Relaxed crystal structures

RbPN2 (Fd-3m), relaxed in r2SCAN:
{"group": "Fd-3m", "origin": 2, "cell": {"a": 7.497}, "sites": [["Rb", "8a", 0.125, 0.125, 0.125], ["P", "8b", 0.375, 0.375, 0.375], ["N", "16d", 0.5, 0.5, 0.5]]}

CuPN2 (P-4m2), relaxed in r2SCAN:
{"group": "P-4m2", "cell": {"a": 2.784, "c": 4.938}, "sites": [["P", "1a", 0, 0, 0], ["Cu", "1c", 0.5, 0.5, 0.5], ["N", "2g", 0, 0.5, 0.1851]]}
